Relaxed structures: amorphous SiO2/HfO2 with an oxide layer of 75% Nd and 25% Ti

Each slab has the added oxide between SiO2 below and HfO2 above. Learned potentials melted, quenched and relaxed it. DFT then relaxed only its middle, for up to 12 steps.

A slab (Hf24Nd6O109Si24Ti2), relaxed in r2SCAN:
165
Lattice="10.5 0 0 0 10.5 0 0 0 30" pbc="T T F"
O 4.485 0.013 5.099
O 4.401 7.62 5.162
O 4.502 2.638 5.645
O 2.312 8.982 5.739
Si 3.951 9.093 5.698
O 3.802 5.15 5.841
Si 5.057 1.201 6.096
O 6.688 1.162 6.261
Si 4.222 6.594 6.442
O 2.048 3.235 6.473
Si 3.596 3.694 6.489
O 0.42 6.954 6.876
Si 1.615 8.083 6.948
O 8.996 0.065 7.148
O 10.227 4.294 7.099
O 5.656 6.439 7.185
O 4.698 9.013 7.162
O 8.428 6.353 7.374
O 2.917 7.122 7.357
Si 7.608 0.792 7.577
O 4.47 0.941 7.613
Si 0.862 3.185 7.573
Si 9.959 5.845 7.615
O 0.916 9.347 7.749
O 0.477 1.61 7.756
Si 10.395 0.1 8.01
O 4.059 3.789 8.037
Si 6.963 6.134 8.077
Si 5.059 10.08 8.309
O 8.03 2.126 8.448
O 6.933 4.547 8.367
O 6.671 10.283 8.476
O 1.39 3.783 9
O 10.38 5.911 9.18
Si 7.204 3.257 9.271
O 6.73 6.958 9.421
Si 4.264 3.223 9.555
O 4.322 9.634 9.601
O 10.088 10.359 9.594
O 5.771 2.633 9.686
Si 0.852 4.946 10.039
O 3.255 2.066 10.129
O 8.667 8.28 10.392
O 4.398 4.611 10.523
O 7.942 3.818 10.63
O 4.006 7.455 10.661
O 2.083 5.711 10.752
Si 7.223 7.674 10.783
Si 9.828 9.297 10.791
O 6.282 9.019 11.035
Si 3.632 5.957 11.098
Si 4.572 8.98 11.111
O 10.472 4.476 11.297
O 0.556 8.412 11.377
Si 2.901 1.167 11.497
O 9.565 2.115 11.585
Si 9.174 3.643 11.736
O 3.679 10.258 11.737
O 1.316 0.869 11.779
O 7.213 6.665 12.013
O 9.335 10.209 12.084
Si 10.327 1.001 12.446
O 6.176 2.005 12.538
O 3.414 2.171 12.642
Nd 6.366 4.552 12.571
O 4.152 5.949 12.687
O 4.916 8.539 12.859
O 8.584 4.029 13.182
Ti 0.83 7.989 13.165
Nd 6.762 10.182 13.325
Si 4.824 2.028 13.447
O 2.55 7.818 13.498
Si 4.087 7.376 13.591
O 10.225 1.329 14.019
O 0.228 6.433 14.086
O 4.901 3.477 14.17
O 0.333 9.283 14.191
O 4.897 0.707 14.356
O 6.571 5.346 14.768
O 7.751 8.586 14.793
O 4.519 7.055 15.094
O 0.327 4.09 15.243
O 2.536 5.09 15.186
Nd 8.443 6.465 15.172
O 7.587 0.773 15.252
O 2.191 1.442 15.309
Si 1.012 5.578 15.278
Nd 8.765 2.781 15.448
Hf 0.696 0.23 15.615
Hf 4.736 4.859 15.673
Ti 1.749 3.121 16.216
O 5.579 9.318 16.416
O 3.648 3.161 16.485
Hf 7.62 9.717 16.462
Nd 4.14 0.785 16.57
O 1.65 9.16 16.616
O 0.078 1.967 16.709
O 0.493 6.398 16.656
O 8.816 4.629 17.011
O 9.691 10.117 17.009
Hf 4.474 7.805 17.125
O 5.984 4.147 17.203
O 8.62 7.76 17.226
O 4.003 5.9 17.292
Hf 0.157 8.386 17.693
O 8.044 1.941 17.832
O 1.482 4.043 17.794
O 2.284 1.117 18.013
Hf 10.346 5.116 18.431
O 5.184 1.132 18.54
Hf 7.46 3.816 18.497
O 7.358 9.63 18.512
Nd 4.008 3.934 18.631
O 5.816 7.36 18.612
O 3.581 8.871 18.574
Hf 9.875 1.316 18.673
Hf 7.781 7.634 19.069
O 10.319 7.058 19.247
O 8.113 5.652 19.34
O 0.389 9.737 19.306
O 9.49 3.317 19.359
Hf 2.368 10.345 19.439
Hf 6.52 0.555 19.794
O 6.121 3.307 19.945
O 3.579 6.006 20.019
O 8.587 0.71 20.157
O 0.755 4.828 20.273
Hf 4.504 7.752 20.259
O 0.648 1.552 20.44
O 3.411 3.349 20.711
O 6.003 9.305 20.722
O 3.326 0.736 20.842
O 8.621 8.358 20.839
O 2.931 8.641 21.104
Hf 10.307 3.322 21.337
Hf 2.478 5.048 21.465
Hf 9.935 6.842 21.697
Hf 9.738 10.361 21.704
Hf 5.106 3.251 21.808
O 5.684 7.064 21.772
O 5.932 1.236 21.908
O 1.387 6.607 22.053
Hf 2.291 1.516 22.288
O 9.481 4.94 22.334
O 9.439 1.772 22.431
Hf 7.153 8.559 22.37
O 1.538 3.444 22.46
O 1.005 0.071 22.592
O 6.96 3.647 22.626
O 4.173 5.067 22.562
O 10.419 8.482 22.84
Hf 2.01 8.639 22.843
O 8.095 10.238 22.987
O 4.007 2.258 23.112
O 8.216 6.981 23.076
Hf 5.047 0.323 23.525
Hf 7.729 1.896 23.546
O 3.127 10.372 23.544
Hf 4.814 6.781 23.585
O 5.612 8.851 23.696
Hf 7.853 5.023 23.761
O 3.06 7.512 24.088
O 6.199 5.782 24.559
O 6.287 1.204 24.716
O 8.451 3.368 24.665

A slab (Hf24Nd6O109Si24Ti2), relaxed in r2SCAN:
165
Lattice="10.5 0 0 0 10.5 0 0 0 29" pbc="T T F"
O 0.985 2.749 5.044
O 1.237 5.369 5.171
O 4.037 5.784 5.242
O 2.121 0.061 5.418
O 10.129 0.573 5.419
O 2.299 7.861 5.396
O 9.185 4.072 5.627
Si 0.334 4.105 5.741
O 6.572 4.59 5.73
Si 2.515 6.272 5.719
O 8.583 8.67 5.723
Si 1.067 1.28 5.753
O 7.373 2.01 5.806
O 6.233 7.219 5.79
Si 5.492 5.781 6.056
Si 7.741 3.559 6.258
Si 1.964 9.177 6.293
Si 9.562 9.841 6.331
O 6.373 9.893 6.263
Si 7.108 8.425 6.422
Si 7.122 0.737 6.821
O 0.416 9.106 6.843
O 8.574 0.166 7.348
O 1.441 1.63 7.322
O 0.587 4.054 7.342
O 2.531 6.176 7.336
O 5.068 5.57 7.616
O 2.905 9.26 7.619
O 7.752 3.458 7.913
O 3.155 3.699 7.887
O 7.347 8.009 7.982
O 6.284 1.317 8.078
Si 1.657 3.068 8.058
Si 3.575 5.255 8.171
Si 6.824 2.595 8.946
Si 2.429 9.489 9.177
O 0.813 9.486 9.306
O 5.583 3.437 9.546
Si 7.671 7.616 9.533
O 1.333 3.062 9.612
O 3.699 5.417 9.762
O 2.873 0.404 9.938
O 8.994 8.44 9.946
O 7.762 6.045 10.015
O 2.924 8.192 10.054
O 7.732 2.103 10.208
O 6.429 8.074 10.433
Si 4.662 4.335 10.538
Si 10.363 9.036 10.53
O 4.872 9.916 10.777
Si 1.954 3.217 11.082
O 3.569 3.335 11.206
Si 3.591 0.171 11.419
O 10.095 10.382 11.414
O 5.615 5.184 11.5
Si 7.217 5.585 11.527
O 0.626 7.963 11.469
Si 5.594 8.738 11.592
Si 7.982 2.554 11.741
O 1.246 4.51 11.728
O 1.56 1.82 11.793
Ti 2.46 7.931 11.81
O 7.897 4.144 11.896
Si 0.183 1.091 12.278
O 9.492 2.242 12.289
O 2.549 9.712 12.273
O 4.507 7.861 12.437
O 4.404 1.006 12.607
O 7.507 6.692 12.634
O 6.968 1.748 12.74
O 6.394 9.593 12.761
Si 5.892 0.624 13.22
Si 1.221 5.243 13.171
O 2.073 6.633 13.173
O 0.459 0.883 13.828
O 10.214 5.308 13.777
O 1.917 4.304 14.313
Nd 8.7 6.882 14.548
O 5.886 0.327 14.819
Nd 4.896 8.258 14.805
O 9.389 9.079 14.788
Nd 10.115 2.933 14.878
O 4.92 3.039 15.274
O 7.223 5.235 15.292
Nd 0.988 9.75 15.405
O 3.351 9.754 15.376
O 7.819 2.366 15.846
Ti 6.499 3.697 15.801
Hf 1.867 5.508 15.99
Nd 8.049 10.351 16.016
O 3.582 6.675 16.082
O 0.602 7.016 16.136
O 10.41 1.129 16.217
O 6.919 8.159 16.194
Nd 4.171 1.199 16.345
O 1.004 3.673 16.688
O 6.15 3.707 17.662
O 6 0.83 17.761
O 2.052 0.917 17.809
O 9.224 8.696 17.77
O 9.06 6.149 17.947
Hf 0.298 2.099 18.004
O 9.106 3.373 18.014
O 2.04 5.866 18.019
O 5.639 6.304 18.032
O 8.938 0.836 18.093
Hf 3.77 7.21 18.068
Hf 7.41 7.377 18.053
O 2.109 8.53 18.121
Hf 0.307 7.403 18.276
O 4.721 8.91 18.31
Hf 7.447 2.273 18.374
O 3.914 3.714 19.33
Hf 5.66 4.788 19.426
O 7.267 8.898 19.393
Hf 2.002 10.184 19.404
O 0.577 3.577 19.516
Hf 9.14 4.783 19.484
Hf 9.079 9.945 19.507
Hf 5.629 10.234 19.451
Hf 2.226 4.65 19.618
O 0.295 8.878 19.744
O 0.356 0.903 19.852
O 7.346 3.627 19.877
O 0.298 6.145 19.942
O 7.41 6.155 19.912
O 3.803 6.266 19.936
O 3.817 0.539 19.958
O 7.325 0.923 20.008
O 2.09 4.981 21.609
O 5.6 4.986 21.605
O 9.097 4.985 21.612
O 2.093 10.229 21.608
O 5.602 10.232 21.605
O 9.103 10.232 21.601
O 2.095 2.253 21.807
O 5.598 2.257 21.797
O 9.096 2.26 21.799
O 2.105 7.506 21.804
O 5.605 7.509 21.796
O 9.108 7.507 21.804
Hf 0.344 1.139 22.09
Hf 3.848 1.141 22.093
Hf 7.349 1.141 22.086
Hf 0.354 6.39 22.098
Hf 3.854 6.392 22.091
Hf 7.354 6.392 22.092
Hf 2.096 3.724 23.193
Hf 5.599 3.726 23.187
Hf 9.097 3.725 23.192
Hf 2.106 8.975 23.193
Hf 5.607 8.974 23.188
Hf 9.107 8.977 23.188
O 0.342 2.573 23.619
O 3.85 2.577 23.618
O 7.346 2.575 23.615
O 0.348 5.014 23.569
O 3.847 5.016 23.559
O 7.345 5.018 23.564
O 0.359 7.822 23.625
O 3.86 7.825 23.619
O 7.354 7.825 23.617
O 0.349 10.264 23.562
O 3.851 10.266 23.561
O 7.358 10.266 23.556

A slab (Hf24Nd6O109Si24Ti2), relaxed in r2SCAN:
165
Lattice="10.5 0 0 0 10.5 0 0 0 29" pbc="T T F"
O 5.09 1.649 5.12
O 2.459 2.173 5.135
O 3.092 10.142 5.102
O 7.808 2.2 5.385
O 2.63 7.328 5.409
Si 3.602 1.123 5.605
O 6.095 4.151 5.646
O 10.441 2.784 5.699
Si 6.279 2.517 5.836
O 2.141 4.635 5.793
O 9.418 0.23 5.863
O 0.182 6.115 5.855
Si 1.507 3.139 6.032
Si 3.26 8.761 5.952
Si 9.194 1.832 6.161
Si 1.749 6.162 6.185
O 4.846 8.746 6.176
O 8.343 5.433 6.292
O 9.32 8.074 6.419
Si 6.777 5.261 6.637
O 6.265 6.781 6.592
O 7.219 9.412 6.715
Si 9.443 6.507 6.791
Si 8.832 9.543 6.816
Si 6.088 8.315 7.082
O 3.617 1.126 7.236
O 6.202 2.205 7.435
O 2.619 8.9 7.43
O 1.699 2.822 7.627
O 8.988 1.961 7.786
O 1.749 6.509 7.793
O 6.53 4.688 8.136
Si 3.077 2.262 8.263
O 9.324 9.931 8.314
O 4.138 3.494 8.363
O 9.465 6.393 8.422
Si 5.746 3.326 8.513
Si 2.61 7.685 8.505
O 5.972 8.357 8.715
O 3.969 6.852 8.818
Si 8.861 0.827 8.969
O 7.392 0.696 9.596
O 2.648 1.887 9.747
O 9.347 4.074 9.839
Si 9.814 5.589 9.787
Si 5.089 7.578 9.81
O 1.903 7.96 9.936
O 6.197 2.956 10.001
O 9.839 1.014 10.274
O 0.915 5.561 10.304
Nd 0.795 2.891 10.632
Si 6.549 1.503 10.72
O 5.695 6.383 10.723
O 4.55 8.704 10.833
O 5.194 0.736 11.033
O 9.003 6.366 11.01
Si 1.748 6.801 11.082
O 9.409 8.947 11.081
O 1.114 10.3 11.613
Si 9.994 10.391 11.568
Nd 7.447 4.385 11.69
O 3.142 6.307 11.698
Si 4.91 9.881 11.93
O 7.345 2.067 11.969
Si 9.562 7.597 11.966
Si 4.742 6.017 12.113
O 4.98 4.426 12.152
O 0.688 7.325 12.206
O 10.112 3.458 12.503
O 3.539 10.269 12.704
O 9.358 0.369 12.911
O 6.163 9.607 12.864
Si 1.986 0.13 12.962
O 1.877 1.801 12.988
O 5.381 6.841 13.298
O 8.913 7.593 13.406
Nd 3.968 2.896 13.661
O 7.247 3.997 13.837
Ti 0.6 2.988 13.936
O 1.921 4.293 14.084
Nd 7.912 1.602 14.237
O 1.429 9.925 14.262
Nd 6.885 8.18 14.532
O 5.383 1.445 14.608
Nd 0.38 8.146 15.037
O 9.968 2.405 15.114
O 4.76 4.688 15.101
Ti 6.56 4.524 15.44
O 1.994 6.688 15.511
O 7.45 6.126 15.747
O 3.045 2.751 15.776
Hf 2.766 4.985 15.846
Si 5.19 0.463 15.87
O 4.01 9.828 15.873
O 6.655 10.227 15.915
O 8.869 8.916 15.966
O 7.397 2.966 16.103
O 4.778 1.271 17.276
O 1.42 4.199 17.3
O 1.352 8.538 17.336
O 6.533 8.043 17.537
Hf 2.847 9.814 17.499
O 1.833 0.997 17.638
O 3.856 4.588 17.644
Hf 8.021 9.589 17.612
Hf 3.05 2.729 17.75
O 6.52 4.651 17.67
Hf 7.761 6.347 17.779
O 7.451 1.075 17.994
Hf 8.002 3.068 17.986
O 9.155 4.907 18.109
O 9.062 7.73 18.429
O 9.735 10.121 18.65
O 9.771 2.593 18.828
O 4.302 9.709 18.877
Hf 0.446 4.461 18.968
Hf 5.745 1.081 19.134
Hf 0.383 8.198 19.076
Hf 0.484 1.047 19.177
Hf 5.15 4.704 19.183
O 4.404 2.705 19.321
O 4.25 6.509 19.329
Hf 5.422 8.053 19.258
O 1.11 6.336 19.486
O 1.694 2.849 19.587
O 6.867 2.89 19.647
O 6.82 6.329 19.622
O 1.642 9.791 19.648
O 6.81 9.751 19.636
O 0.42 1.085 21.267
O 5.669 1.08 21.278
O 0.415 4.58 21.267
O 5.665 4.574 21.28
O 0.417 8.082 21.268
O 5.666 8.07 21.28
O 2.949 1.079 21.462
O 8.197 1.077 21.472
O 2.945 4.583 21.465
O 8.192 4.575 21.48
O 2.946 8.082 21.464
O 8.195 8.077 21.475
Hf 1.831 2.831 21.746
Hf 1.83 6.332 21.748
Hf 1.831 9.831 21.748
Hf 7.08 2.825 21.767
Hf 7.08 6.326 21.766
Hf 7.083 9.827 21.762
Hf 4.415 1.078 22.859
Hf 9.672 1.078 22.857
Hf 4.413 4.579 22.861
Hf 9.672 4.576 22.859
Hf 4.414 8.078 22.861
Hf 9.67 8.078 22.858
O 0.467 2.831 23.224
O 5.71 2.825 23.239
O 0.466 6.329 23.225
O 5.711 6.323 23.239
O 0.466 9.833 23.223
O 5.71 9.827 23.23
O 3.268 2.83 23.275
O 8.525 2.825 23.292
O 3.268 6.332 23.28
O 8.526 6.329 23.288
O 3.267 9.83 23.283
O 8.524 9.829 23.288

A slab (Hf24Nd6O109Si24Ti2), relaxed in r2SCAN:
165
Lattice="10.5 0 0 0 10.5 0 0 0 29" pbc="T T F"
O 4.387 8.602 5.099
O 2.157 7.042 5.239
O 7.006 9.18 5.264
O 1.742 9.541 5.317
O 4.971 0.527 5.509
O 9.665 8.575 5.527
Si 2.89 8.423 5.675
Si 5.517 9.542 5.816
O 10.315 5.756 5.919
O 10.125 0.453 6.047
O 5.868 2.868 5.954
O 2.182 4.626 5.979
O 7.888 6.806 6.023
O 8.047 4.34 6.123
Si 8.16 8.385 6.098
Si 0.329 9.527 6.137
Si 1.388 6 6.216
O 3.144 2.26 6.262
Si 4.702 1.822 6.42
O 0.4 2.81 6.437
Si 8.85 5.644 6.587
Si 1.938 3.24 6.742
Si 7.188 3.207 6.845
Si 9.874 1.693 7.019
O 8.286 2.009 7.001
O 3.113 8.473 7.292
O 5.635 9.435 7.429
O 1.496 6.551 7.748
O 8.072 8.752 7.692
O 0.643 9.047 7.674
O 4.987 1.571 8.013
O 8.966 5.626 8.211
Si 1.843 8.073 8.216
O 1.97 3.516 8.326
O 6.578 3.609 8.315
O 10.328 1.296 8.503
Si 6.776 9.222 8.556
Si 5.463 2.691 9.108
O 7.295 0.049 9.354
O 4.046 3.094 9.807
Si 9.199 5.699 9.793
O 2.071 8.223 9.777
O 6.447 8.188 9.805
Si 2.4 3.267 9.859
Si 0.118 1.15 10.081
O 8.848 7.244 10.151
O 6.439 2.273 10.297
O 0.185 5.431 10.284
O 1.403 2.1 10.4
Si 7.537 1.137 10.516
O 8.146 4.732 10.588
O 0.468 10.168 10.594
O 9.125 1.549 10.736
Si 7.552 7.727 10.932
O 2.359 4.449 10.979
Si 1.502 9.003 11.124
O 5.598 4.786 11.477
Ti 1.151 5.998 11.806
Si 7.149 4.962 11.864
O 0.627 7.825 11.883
O 8.052 8.927 11.901
O 7.029 0.77 12.006
O 2.687 9.462 12.049
Ti 3.87 4.794 12.126
O 7.211 6.621 12.088
O 2.987 6.365 12.585
Si 7.198 9.922 12.87
O 7.63 4.17 13.182
O 0.179 5.593 13.166
O 0.705 2.101 13.447
O 3.784 3.859 13.526
O 5.882 9.307 13.503
Nd 8.986 2.149 13.703
Nd 9.537 7.504 13.922
Nd 3.658 8.479 13.863
O 8.232 10.393 14.003
O 2.705 0.537 14.689
Si 1.339 1.486 14.773
O 0.759 8.417 15.066
O 0.162 0.461 15.315
O 4.422 6.789 15.445
Nd 7.152 4.655 15.614
O 8.477 6.565 15.618
Nd 3.12 4.614 15.654
O 8.299 2.612 15.758
Nd 6.731 10.343 15.841
O 1.635 2.64 15.879
O 4.401 9.474 15.854
Si 3.657 0.411 16.03
O 4.903 1.435 16.039
Si 0.009 9.507 16.034
O 5.106 4.015 16.231
O 8.928 9.112 16.212
Hf 4.808 7.385 17.322
O 2.792 0.663 17.368
O 6.651 6.287 17.421
O 2.882 6.109 17.496
O 0.568 9.318 17.544
Hf 8.338 7.471 17.58
O 6.53 8.828 17.567
O 6.963 1.135 17.699
O 10.215 1.214 17.783
Hf 5.223 2.599 17.784
O 10.277 3.757 17.811
O 10.278 6.686 17.783
O 3.232 3.42 17.854
O 6.965 3.719 17.877
O 3.32 8.592 18.019
Hf 1.421 2.35 18.052
Hf 8.609 2.4 18.138
Hf 1.551 7.553 18.246
O 4.896 0.951 19.055
O 4.859 6.213 19.139
Hf 3.209 4.939 19.284
Hf 10.192 5.119 19.29
Hf 6.644 5.163 19.288
O 8.381 6.206 19.291
O 8.574 8.927 19.326
Hf 3.318 10.192 19.283
Hf 6.742 10.202 19.259
Hf 10.276 10.332 19.298
O 1.577 0.929 19.525
O 8.516 0.949 19.627
O 1.489 3.644 19.72
O 5.047 3.704 19.678
O 1.519 6.151 19.672
O 8.591 3.696 19.78
O 1.439 8.878 19.804
O 5.091 9.056 19.834
O 3.27 4.832 21.401
O 6.772 4.828 21.4
O 10.27 4.831 21.4
O 3.277 10.077 21.396
O 6.772 10.08 21.399
O 10.278 10.082 21.396
O 3.273 2.303 21.587
O 6.769 2.303 21.591
O 10.271 2.306 21.594
O 3.271 7.552 21.597
O 6.775 7.55 21.588
O 10.267 7.554 21.595
Hf 1.522 3.421 21.88
Hf 5.02 3.423 21.882
Hf 8.52 3.421 21.882
Hf 1.52 8.668 21.879
Hf 5.024 8.668 21.881
Hf 8.521 8.67 21.879
Hf 3.274 0.833 22.978
Hf 6.77 0.835 22.982
Hf 10.273 0.833 22.98
Hf 3.268 6.082 22.987
Hf 6.771 6.084 22.984
Hf 10.266 6.083 22.985
O 8.525 10.043 23.348
O 1.525 1.979 23.403
O 5.019 1.984 23.41
O 8.519 1.983 23.409
O 1.519 4.787 23.356
O 5.018 4.79 23.357
O 8.519 4.79 23.355
O 1.515 7.229 23.409
O 5.024 7.232 23.408
O 8.517 7.235 23.415
O 1.526 10.037 23.351
O 5.025 10.04 23.353

A slab (Hf24Nd6O109Si24Ti2), relaxed in r2SCAN:
165
Lattice="10.5 0 0 0 10.5 0 0 0 29" pbc="T T F"
O 1.002 2.716 5.141
O 2.104 0.169 5.203
O 2.278 7.878 5.162
O 9.487 4.816 5.258
O 1.642 5.239 5.269
O 3.65 2.209 5.406
O 10.461 9.365 5.465
Si 0.465 4.179 5.683
Si 1.547 9.244 5.744
Si 2.14 1.703 5.755
O 4.192 6.049 5.848
O 9.032 7.354 5.848
O 7.857 9.764 5.811
O 6.905 5.936 5.906
Si 2.596 6.413 5.867
O 5.622 3.816 6.005
Si 8.516 5.862 6.119
O 6.033 1.217 6.177
Si 9.152 8.893 6.277
Si 4.952 2.414 6.353
Si 5.515 5.344 6.52
Si 6.982 0.121 6.88
O 0.287 3.91 7.273
O 1.738 9.137 7.348
O 2.01 1.713 7.391
O 2.138 6.531 7.422
O 8.753 5.523 7.683
O 6.092 9.52 7.709
O 8.085 0.843 7.863
O 4.447 2.524 7.904
O 9.304 9.105 7.912
O 5.449 5.414 8.156
Si 2.284 7.912 8.245
O 3.814 0.083 8.271
Si 3.244 1.565 8.434
Si 9.769 4.477 8.373
O 3.886 8.082 8.493
Si 4.805 9.402 8.68
Si 9.003 10.373 8.905
O 10.431 0.596 9.307
O 8.985 3.484 9.344
O 0.267 5.401 9.336
O 1.461 7.924 9.569
Si 5.461 5.394 9.802
O 2.422 1.512 9.879
O 6.759 4.502 10.152
O 8.319 9.815 10.24
O 5.089 9.442 10.268
O 5.582 6.925 10.389
Si 1.057 0.776 10.46
Si 8.217 4.19 10.612
O 4.393 4.679 10.791
Si 0.02 5.706 10.896
O 8.861 5.688 10.998
Si 1.659 8.242 11.125
Si 4.81 8.134 11.237
O 1.35 9.84 11.246
O 3.205 7.923 11.539
O 0.442 1.716 11.648
O 0.527 7.101 11.591
O 0.453 4.366 11.703
O 8.601 3.171 11.809
Nd 7.931 8.322 11.893
Si 10.195 3.016 12.2
O 5.584 2.697 12.296
Si 4.821 4.106 12.331
O 5.687 8.438 12.526
O 5.891 5.257 13.026
O 3.477 4.084 13.192
Nd 5.924 0.867 13.597
O 7.801 9.684 13.602
O 8.308 6.455 13.684
O 10.154 3.093 13.819
O 3.661 0.694 14.021
O 0.984 5.55 14.045
O 1.075 8.313 13.987
Si 6.858 5.82 14.19
Hf 9.69 4.998 14.648
Nd 2.954 2.693 14.785
Si 1.224 6.949 14.815
O 7.915 1.763 14.901
O 7.583 4.588 15.051
Nd 2.399 9.736 15.137
O 1.119 1.128 15.154
O 5.189 2.74 15.319
O 6.209 6.865 15.254
Hf 9.816 1.728 15.643
Nd 7.577 8.902 15.629
O 2.571 7.069 15.698
O 10.325 6.747 15.832
O 5.759 10.327 15.849
Hf 6.89 2.978 16.122
O 10.072 3.745 16.178
O 9.423 10.344 16.442
Nd 4.497 6.871 16.912
O 3.479 9.11 17.267
O 8.496 2.297 17.468
O 3.459 1.827 17.557
O 6.242 4.496 17.563
O 3.672 4.747 17.615
O 6.103 8.655 17.733
O 0.893 8.777 17.709
Hf 4.97 10.43 17.709
O 6.004 1.814 17.785
O 0.456 1.552 17.873
O 0.991 5.121 17.866
Hf 10.394 6.895 17.893
O 8.888 8.253 18.129
Ti 10.125 10.207 18.123
Ti 4.612 3.272 18.222
O 8.948 5.477 18.24
Hf 10.039 3.592 18.259
O 3.39 6.973 19.078
O 8.655 0.025 19.228
Hf 2.171 1.595 19.212
Hf 7.467 1.724 19.243
Hf 7.27 5.005 19.239
Hf 2.381 8.753 19.164
Hf 2.401 5.174 19.259
Hf 7.329 8.724 19.278
O 3.449 10.47 19.393
O 3.434 3.314 19.64
O 6.157 10.443 19.629
O 0.939 3.368 19.735
O 8.601 3.4 19.694
O 6.519 6.85 19.685
O 0.889 6.948 19.705
O 0.913 10.357 19.712
O 6.027 3.358 19.759
O 2.08 1.645 21.381
O 7.327 1.641 21.369
O 2.083 5.143 21.388
O 7.33 5.148 21.372
O 2.08 8.638 21.381
O 7.329 8.639 21.376
O 4.801 1.633 21.57
O 10.056 1.643 21.571
O 4.806 5.136 21.578
O 10.057 5.14 21.575
O 4.804 8.634 21.576
O 10.055 8.641 21.569
Hf 0.674 3.392 21.87
Hf 5.917 3.385 21.853
Hf 0.674 6.891 21.866
Hf 5.923 6.886 21.863
Hf 0.672 10.39 21.861
Hf 5.918 10.386 21.858
Hf 3.336 1.633 22.966
Hf 8.583 1.64 22.955
Hf 3.339 5.133 22.971
Hf 8.584 5.14 22.958
Hf 3.336 8.632 22.967
Hf 8.587 8.64 22.958
O 2.044 3.385 23.345
O 7.292 3.393 23.321
O 2.044 6.892 23.343
O 7.294 6.891 23.337
O 2.045 10.39 23.332
O 7.292 10.396 23.327
O 4.488 3.38 23.389
O 9.732 3.389 23.391
O 4.488 6.882 23.394
O 9.733 6.892 23.384
O 4.487 10.383 23.391
O 9.733 10.39 23.384
